Relaxed structures from a DFT study of one impact of a neutral 75 eV Ar atom on bare Cu(111); incident along the normal, aimed at a point 0.1 Å from the highest Cu atom, on a line that passes 0.10 Å from Cu at the top and 1.36 Å from Cu 2.1 Å below the top

They can include metastable forms, forms that only their symmetry keeps from distorting, and reference structures, such as a clean host or a free molecule. Many lattices were held, and may come from another functional. Learned potentials proposed many of the starting structures, and made any amorphous part.

A slab after an impact (155 Cu atoms), relaxed in r2SCAN with the first 31 atoms held:
155
Lattice="13.0813 5.035 0 -10.9011 8.8113 0 0 0 22.2" pbc="T T F"
Cu 0.727 1.259 2
Cu -1.453 2.518 2
Cu 2.907 2.518 2
Cu -3.634 3.776 2
Cu 0.727 3.776 2
Cu 5.087 3.776 2
Cu 9.448 3.776 2
Cu -5.814 5.035 2
Cu -1.454 5.035 2
Cu 2.907 5.035 2
Cu 7.267 5.035 2
Cu 11.628 5.035 2
Cu -3.634 6.294 2
Cu 0.727 6.294 2
Cu 5.087 6.294 2
Cu 9.448 6.294 2
Cu -5.814 7.552 2
Cu -1.454 7.552 2
Cu 2.907 7.552 2
Cu 7.267 7.553 2
Cu -7.994 8.811 2
Cu -3.634 8.811 2
Cu 0.727 8.811 2
Cu 5.087 8.811 2
Cu -5.814 10.07 2
Cu -1.453 10.07 2
Cu 2.907 10.07 2
Cu -3.634 11.329 2
Cu 0.727 11.329 2
Cu 5.087 11.329 2
Cu 2.907 12.587 2
Cu -0.729 1.263 4.085
Cu -2.912 2.516 4.083
Cu 1.451 2.517 4.085
Cu 5.822 2.521 4.08
Cu -0.723 3.783 4.085
Cu 3.637 3.777 4.082
Cu 7.991 3.785 4.082
Cu -2.904 5.028 4.08
Cu 1.462 5.036 4.082
Cu 5.808 5.034 4.08
Cu 10.18 5.035 4.083
Cu -5.078 6.301 4.078
Cu -0.73 6.296 4.08
Cu 3.634 6.303 4.085
Cu 7.993 6.297 4.077
Cu -7.261 7.549 4.082
Cu 1.453 7.546 4.08
Cu -2.905 7.552 4.076
Cu 5.818 7.551 4.083
Cu -9.436 8.818 4.086
Cu -5.092 8.816 4.081
Cu -0.722 8.818 4.079
Cu 3.636 8.814 4.083
Cu 7.988 8.819 4.084
Cu -7.267 10.08 4.081
Cu -2.905 10.067 4.081
Cu 1.459 10.067 4.081
Cu 5.814 10.069 4.081
Cu -0.731 11.331 4.082
Cu 3.634 11.332 4.081
Cu 1.458 12.586 4.084
Cu 0.005 0.002 6.166
Cu 2.182 1.267 6.162
Cu 0.008 2.521 6.173
Cu 4.359 2.522 6.156
Cu -2.182 3.777 6.16
Cu 2.184 3.792 6.158
Cu 6.543 3.782 6.154
Cu -4.361 5.037 6.155
Cu 0.003 5.032 6.161
Cu 4.372 5.04 6.155
Cu 8.72 5.043 6.16
Cu -6.538 6.3 6.157
Cu -2.175 6.299 6.152
Cu 2.187 6.302 6.164
Cu 6.538 6.305 6.154
Cu 10.914 6.3 6.174
Cu -8.714 7.555 6.158
Cu -4.354 7.55 6.152
Cu 0.003 7.553 6.155
Cu 4.359 7.553 6.177
Cu 8.722 7.553 6.162
Cu -6.53 8.823 6.158
Cu -2.184 8.815 6.152
Cu 2.185 8.813 6.166
Cu 6.541 8.819 6.169
Cu -4.361 10.085 6.16
Cu 0.003 10.071 6.153
Cu 4.371 10.063 6.165
Cu -2.175 11.337 6.158
Cu 2.191 11.329 6.157
Cu 0.007 12.596 6.161
Cu 2.922 2.527 8.242
Cu -3.631 3.782 8.234
Cu 0.734 3.777 8.247
Cu 5.089 3.793 8.234
Cu 9.463 3.78 8.23
Cu -5.808 5.032 8.243
Cu -1.452 5.036 8.23
Cu 2.917 5.042 8.236
Cu 7.279 5.037 8.232
Cu -3.64 6.299 8.23
Cu 0.737 6.303 8.24
Cu 5.095 6.3 8.248
Cu 9.472 6.293 8.238
Cu -1.451 7.547 8.229
Cu 7.26 7.548 8.248
Cu -5.81 7.565 8.231
Cu -7.993 8.816 8.229
Cu -3.625 8.822 8.228
Cu 0.733 8.811 8.229
Cu -1.447 10.072 8.227
Cu 2.912 10.057 8.243
Cu -3.639 11.341 8.248
Cu 0.733 11.332 8.227
Cu 5.102 11.325 8.234
Cu 2.918 12.584 8.238
Cu 0.721 1.263 8.27
Cu -1.436 2.509 8.288
Cu 11.661 5.054 8.283
Cu 2.927 7.543 8.294
Cu 5.09 8.818 8.29
Cu -5.807 10.093 8.252
Cu -2.909 2.53 10.293
Cu 1.458 2.519 10.291
Cu 3.637 3.747 10.313
Cu -0.717 3.806 10.294
Cu 8.021 3.774 10.309
Cu -2.902 5.035 10.306
Cu 1.476 5.035 10.328
Cu 5.874 5.046 10.302
Cu 10.18 5.03 10.29
Cu -5.078 6.306 10.309
Cu -0.732 6.3 10.307
Cu 8.02 6.313 10.31
Cu -7.256 7.545 10.311
Cu 1.452 7.546 10.32
Cu -2.906 7.558 10.306
Cu -9.429 8.803 10.29
Cu -5.087 8.819 10.309
Cu -0.722 8.815 10.305
Cu 7.989 8.824 10.322
Cu -7.263 10.057 10.313
Cu -2.903 10.064 10.307
Cu 1.466 10.057 10.31
Cu -0.722 11.324 10.303
Cu 3.639 11.326 10.309
Cu 1.461 12.557 10.289
Cu 5.827 2.535 10.381
Cu 3.644 6.295 10.393
Cu 5.826 7.55 10.391
Cu 3.643 8.814 10.383
Cu 5.82 10.074 10.367
Cu 4.474 4.918 12.176
